Relaxed structures from a DFT study of the aqueous cleavage of the Si-C bond of SiF3-CH2SiH3 (a cluster model of SiC or SiCO) by HF; 3 further explicit waters

They can include metastable forms and fragments. Learned potentials proposed many of the starting structures.

The reactants' complex (1 C, 4 F, 12 H, 3 O and 2 Si atoms, singlet), relaxed in B3LYP-D4 in a continuum of water:
22
pbc="F F F"
F 1.893 -1.1 -3.152
Si 0.692 -0.929 -2.106
F -0.113 0.351 -2.621
F -0.254 -2.188 -2.373
C 1.297 -0.792 -0.404
Si 2.413 0.67 0.013
F -1.674 -1.703 1.56
O -2.232 -0.545 -0.483
O -0.457 0.627 2.533
O -1.432 1.878 0.284
H 1.852 -1.722 -0.184
H 0.427 -0.768 0.272
H 3.609 0.666 -0.866
H 2.847 0.563 1.425
H 1.68 1.944 -0.182
H -1.988 0.407 -0.293
H -3.181 -0.549 -0.684
H -1.943 -1.244 0.685
H -0.853 -0.247 2.339
H -0.868 0.909 3.364
H -1.019 1.546 1.119
H -0.697 2.227 -0.244

The products' complex (1 C, 4 F, 12 H, 3 O and 2 Si atoms, singlet), relaxed in B3LYP-D4 in a continuum of water:
22
pbc="F F F"
F 1.892 1.123 -0.547
Si 0.573 2.173 -0.747
F 0.589 2.478 0.854
F 1.496 3.133 -1.687
C -0.484 -0.801 1.917
Si -2.198 -0.352 1.323
F -0.738 3.21 -0.947
O -0.301 0.899 -1.403
O 2.372 -1.547 -0.296
O 0.25 -1.568 -1.616
H -0.392 -1.892 2.044
H -0.274 -0.32 2.886
H -2.337 1.116 1.131
H -3.225 -0.775 2.314
H -2.52 -1.016 0.033
H 0.278 -0.474 1.196
H -1.203 1.119 -1.683
H 0.006 -0.562 -1.571
H 2.379 -0.573 -0.185
H 2.258 -1.912 0.597
H 1.148 -1.664 -1.067
H 0.433 -1.795 -2.546

An intermediate (1 C, 4 F, 12 H, 3 O and 2 Si atoms, singlet), relaxed in B3LYP-D4 in a continuum of water:
22
pbc="F F F"
F 2.018 -2.754 1.45
Si 0.691 -1.966 0.899
F -0.265 -3.324 1.247
F 0.328 -2.164 -0.706
C -0.299 -0.806 1.96
Si -1.755 0.003 1.101
F 1.781 -0.675 0.387
O 0.458 3.224 -0.671
O 1.457 1.018 -1.51
O -0.259 -0.373 -2.791
H 0.341 0.005 2.345
H -0.709 -1.36 2.82
H -2.531 0.832 2.061
H -1.305 0.887 -0.004
H -2.673 -1.016 0.527
H -0.273 -1.126 -2.168
H 1.062 3.711 -0.085
H -0.331 3.05 -0.131
H 1.06 1.895 -1.151
H 0.741 0.54 -2.08
H 1.62 0.403 -0.734
H -1.157 -0.004 -2.765
